Relaxed structures: Fm-3m Pt(111) on Cmcm Nb2B3(010)

11 cells of Pt(111) on 7 of Nb2B3(010), with [21-3] along [201]; the film is strained by +1.5% and −3.6% in the plane and +1.5% along its normal. The learned potential PET-MAD placed the film on the substrate, for up to three pairs of terminations. DFT then relaxed up to 6 Å on each side of the interface, with the rest of the substrate held and the rest of the film rigid, and the same atoms of each slab alone.

The interface (B84Nb56Pt66), relaxed in r2SCAN+rVV10:
206
Lattice="3.1233 6.6035 0 -9.3698 3.3017 0 0 0 44.8" pbc="T T F"
Nb -2.341 1.65 6.695
Nb -8.588 4.951 6.695
Nb -5.465 4.951 6.695
Nb -2.341 4.951 6.695
Nb 0.782 4.951 6.695
Nb -5.465 8.253 6.695
Nb -2.341 8.253 6.695
B -7.026 3.297 7.394
B -3.903 3.297 7.394
B -0.78 3.297 7.394
B -7.026 6.599 7.394
B -3.903 6.599 7.394
B -0.78 6.599 7.394
B 2.344 6.599 7.394
B -8.588 3.3 8.335
B -5.465 3.3 8.335
B -2.342 3.3 8.335
B 0.781 3.3 8.335
B -5.465 6.601 8.335
B -2.342 6.601 8.335
B 0.781 6.601 8.335
Nb -3.905 1.649 9.251
Nb -0.781 1.649 9.251
Nb -7.028 4.951 9.251
Nb -3.905 4.951 9.251
Nb -0.781 4.951 9.251
Nb 2.342 4.951 9.251
Nb -3.905 8.253 9.251
B -8.59 3.3 10.133
B -5.467 3.3 10.133
B -2.343 3.3 10.133
B 0.78 3.3 10.133
B -5.467 6.601 10.133
B -2.343 6.601 10.133
B 0.78 6.601 10.133
B -7.028 3.3 11.029
B -3.905 3.3 11.029
B -0.782 3.3 11.029
B -7.028 6.602 11.029
B -3.905 6.602 11.029
B -0.782 6.602 11.029
B 2.342 6.602 11.029
Nb -2.343 1.651 11.905
Nb 0.781 1.651 11.905
Nb -5.466 4.953 11.905
Nb -2.342 4.953 11.905
Nb 0.781 4.953 11.905
Nb -5.466 8.254 11.905
Nb -2.343 8.254 11.905
B -7.027 3.302 12.815
B -3.904 3.302 12.815
B -0.781 3.302 12.815
B -7.027 6.604 12.815
B -3.904 6.604 12.815
B -0.781 6.604 12.815
B 2.342 6.604 12.815
B -8.589 3.302 13.779
B -5.466 3.302 13.779
B -2.342 3.302 13.779
B 0.781 3.302 13.779
B -5.466 6.604 13.779
B -2.342 6.603 13.779
B 0.781 6.604 13.779
Nb -3.904 1.651 14.506
Nb -0.781 1.651 14.506
Nb -7.027 4.953 14.506
Nb -3.904 4.953 14.506
Nb -0.781 4.953 14.506
Nb 2.342 4.953 14.506
Nb -3.904 8.254 14.506
Nb -8.589 3.302 16.356
Nb -5.466 3.302 16.356
Nb -2.342 3.302 16.356
Nb 0.781 3.302 16.356
Nb -5.466 6.604 16.356
Nb -2.342 6.603 16.356
Nb 0.781 6.604 16.356
B -3.904 1.651 17.083
B -0.781 1.651 17.083
B -7.027 4.953 17.083
B -3.904 4.953 17.083
B -0.781 4.953 17.083
B 2.342 4.953 17.083
B -3.904 8.254 17.083
B -2.343 1.651 18.046
B 0.781 1.651 18.046
B -5.466 4.953 18.046
B -2.342 4.953 18.046
B 0.781 4.953 18.046
B -5.466 8.254 18.046
B -2.343 8.254 18.046
Nb -7.027 3.302 18.956
Nb -3.904 3.302 18.956
Nb -0.781 3.302 18.956
Nb -7.027 6.604 18.956
Nb -3.904 6.604 18.956
Nb -0.781 6.604 18.956
Nb 2.342 6.604 18.956
B -2.345 1.646 19.847
B 0.782 1.654 19.842
B -5.464 4.951 19.847
B -2.342 4.954 19.849
B 0.779 4.95 19.843
B -5.463 8.26 19.846
B -2.341 8.254 19.845
B -3.909 1.646 20.744
B -0.781 1.646 20.74
B -0.782 4.945 20.739
B -7.026 4.962 20.737
B -3.903 4.953 20.735
B 2.342 4.958 20.739
B -3.897 8.259 20.742
Nb -8.581 3.321 21.632
Nb -5.461 3.291 21.623
Nb -2.346 3.288 21.63
Nb 0.781 3.302 21.633
Nb -5.461 6.619 21.625
Nb -2.346 6.614 21.624
Nb 0.774 6.586 21.637
B -3.902 4.954 22.549
B -3.914 1.637 22.596
B -0.782 1.638 22.563
B -0.777 4.921 22.574
B -7.029 4.984 22.568
B 2.344 4.965 22.561
B -3.891 8.271 22.59
B -2.343 1.615 23.426
B 0.776 1.676 23.435
B -2.332 4.933 23.417
B 0.79 4.929 23.44
B -5.473 4.972 23.41
B -5.462 8.291 23.417
B -2.342 8.255 23.501
Nb -3.894 3.339 24.282
Nb -7.004 3.362 24.295
Nb -0.8 6.543 24.298
Nb -3.917 6.577 24.275
Nb 2.349 6.603 24.349
Nb -6.97 6.66 24.342
Nb -0.826 3.238 24.353
Pt -2.363 8.245 25.996
Pt -5.236 4.29 26.444
Pt -2.626 5.586 26.424
Pt -0.669 1.39 26.607
Pt -2.86 2.881 26.618
Pt 2.17 5.187 26.593
Pt -5.006 6.988 26.595
Pt -7.869 3.084 26.657
Pt -0.343 4.124 26.698
Pt -7.54 5.764 26.674
Pt -0.007 6.799 26.695
Pt -4.566 2.891 28.826
Pt -1.72 6.826 28.833
Pt -1.993 4.15 28.938
Pt -6.796 4.392 28.937
Pt -4.263 5.595 28.858
Pt -3.955 8.3 28.862
Pt -2.26 1.456 28.988
Pt 0.297 2.651 28.989
Pt 0.601 5.361 29.007
Pt -6.518 7.11 28.977
Pt -6.243 9.835 28.981
Pt -3.925 1.508 31.182
Pt -1.35 2.723 31.248
Pt -6.175 2.996 31.196
Pt -3.632 4.201 31.183
Pt -8.437 4.519 31.23
Pt -1.078 5.421 31.218
Pt -5.88 5.7 31.223
Pt -3.338 6.902 31.169
Pt -5.591 8.411 31.221
Pt 1.215 3.924 31.253
Pt 1.497 6.627 31.264
Pt -0.72 1.309 33.483
Pt -2.992 2.809 33.483
Pt -7.819 3.11 33.483
Pt -0.436 4.01 33.483
Pt -5.263 4.31 33.483
Pt 2.119 5.211 33.483
Pt -2.708 5.511 33.483
Pt -7.535 5.811 33.483
Pt -0.152 6.711 33.483
Pt -4.979 7.012 33.483
Pt -2.424 8.212 33.483
Pt -2.322 1.399 35.766
Pt 0.233 2.599 35.766
Pt -4.594 2.9 35.766
Pt -2.039 4.1 35.766
Pt -6.865 4.4 35.766
Pt 0.517 5.301 35.766
Pt -4.31 5.601 35.766
Pt 3.072 6.501 35.766
Pt -1.755 6.802 35.766
Pt -6.582 7.102 35.766
Pt -4.026 8.302 35.766
Pt -3.927 1.495 38.09
Pt -1.372 2.695 38.09
Pt -6.199 2.995 38.09
Pt 1.183 3.896 38.09
Pt -3.643 4.196 38.09
Pt -8.47 4.496 38.09
Pt -1.088 5.397 38.09
Pt -5.915 5.697 38.09
Pt 1.467 6.597 38.09
Pt -3.36 6.897 38.09
Pt -5.631 8.398 38.09

The strained slab of Fm-3m Pt(111) alone (Pt66), relaxed in r2SCAN+rVV10:
66
Lattice="3.1233 6.6035 0 -9.3698 3.3017 0 0 0 25.6" pbc="T T F"
Pt -0.65 1.4 7.13
Pt -2.921 2.901 7.13
Pt -7.748 3.201 7.13
Pt -0.366 4.101 7.13
Pt -5.193 4.401 7.13
Pt 2.189 5.302 7.13
Pt -2.638 5.602 7.13
Pt -7.464 5.902 7.13
Pt -0.082 6.803 7.131
Pt -4.909 7.103 7.13
Pt -2.354 8.303 7.13
Pt -2.242 1.433 9.427
Pt 0.314 2.634 9.427
Pt -4.514 2.933 9.427
Pt -1.958 4.134 9.427
Pt -6.785 4.434 9.427
Pt 0.598 5.335 9.427
Pt -4.23 5.635 9.427
Pt -1.674 6.836 9.427
Pt -6.501 7.136 9.427
Pt -3.946 8.336 9.427
Pt -6.217 9.838 9.427
Pt -3.857 1.506 11.683
Pt -1.302 2.707 11.683
Pt -6.128 3.007 11.683
Pt 1.254 3.907 11.683
Pt -3.573 4.207 11.683
Pt -8.4 4.508 11.683
Pt -1.018 5.408 11.683
Pt -5.844 5.708 11.683
Pt 1.538 6.609 11.683
Pt -3.289 6.909 11.683
Pt -5.561 8.41 11.683
Pt -0.646 1.285 13.937
Pt -2.917 2.786 13.937
Pt -7.744 3.086 13.937
Pt -0.362 3.987 13.937
Pt -5.189 4.287 13.937
Pt 2.193 5.187 13.937
Pt -2.633 5.487 13.937
Pt -7.46 5.787 13.937
Pt -0.078 6.688 13.937
Pt -4.905 6.988 13.937
Pt -2.349 8.189 13.937
Pt -2.248 1.375 16.22
Pt 0.307 2.576 16.22
Pt -4.52 2.876 16.22
Pt -1.964 4.077 16.22
Pt -6.791 4.377 16.22
Pt 0.591 5.277 16.22
Pt -4.236 5.577 16.22
Pt -1.68 6.778 16.22
Pt -6.507 7.078 16.22
Pt -3.952 8.279 16.22
Pt -6.223 9.78 16.22
Pt -3.853 1.471 18.544
Pt -1.298 2.672 18.544
Pt -6.125 2.972 18.544
Pt 1.258 3.872 18.544
Pt -3.569 4.173 18.544
Pt -8.396 4.473 18.544
Pt -1.014 5.373 18.544
Pt -5.841 5.673 18.544
Pt 1.542 6.574 18.544
Pt -3.285 6.874 18.544
Pt -5.557 8.375 18.544
